Crystal record: Mg3AsBr3 (Pm)

This crystal was modelled from Zn3AsCl3 (Pm; itself a constructed crystal) by replacing Cl by Br, then replacing Zn by Mg.

How was it computed?
We optimised the atoms and lattice with plane-wave r2SCAN in our DFT code, keeping the symmetry. We then ran the hybrid HSE06 (VASP) on the result. For comparison we relaxed it with PBEsol (our DFT code).

Computing times, on virtual CPUs of a shared AMD EPYC server
Method | k-points | One run
r2SCAN (our DFT code) | 4×7×4 | 54 s on 1 CPU
PBEsol (our DFT code) | 4×7×4 | 41 s on 1 CPU
r2SCAN+D3(BJ) (VASP) | 4×7×4 | not given
HSE06 (VASP) | 2×4×2 | not given
DD-RSH-CAM (our DFT code) | 2×4×2 | 53 s on 1 CPU
One run is the wall time to compute the 7-atom cell from scratch, at fixed geometry with those k-points, plus any analysis of its bands, orbitals and charges, which differs between methods. One run of DD-RSH-CAM (our DFT code) leaves out the run for its permittivity.

The formation energy's elemental references include the Br2 molecule.

What does the calculation predict?
Property | r2SCAN | HSE06 | PBEsol
Band gap (eV) | 2.13 | 2.42 | 1.50
Formation energy (eV/atom) | −1.355 | n/a | −1.151
Volume per atom (Å³) | 31.10 | n/a | 30.80
Mean static permittivity | 6.1 | n/a | 6.7
Bulk modulus (GPa) | n/a | n/a | 14

In r2SCAN the gap is direct; the valence edge is mainly As p; the conduction edge is mainly Mg s. The hybrid DD-RSH-CAM in our DFT code disagrees on the band gap, giving 3.47 eV. The machine-learned potential PET-OMAD-S+D3(BJ) disagrees on the volume per atom, giving 28.08 Å³. Local-orbital PBEsol in the program CP2K has no result, as it failed a test of convergence.

What is known of its stability?
At 0 K, r2SCAN finds no imaginary vibration at the zone centre, though the machine-learned potential PET-OMAD-S+D3(BJ) finds it unstable, with imaginary vibration in a supercell of 28 atoms (down to 49i cm⁻¹).

Where are the atoms?
The crystal is monoclinic (Pm). Its primitive cell in extended XYZ format, in Å:
7
Lattice="6.8915 0 0.0544 0 4.333 0 -0.0736 0 7.291" pbc="T T T"
Br 5.947 0 2.329
Br 5.892 2.166 6.042
Br 2.706 2.166 3.429
Mg -0.048 0 7.222
Mg 3.423 0 2.068
Mg 3.204 2.166 6.058
As 2.446 0 7.038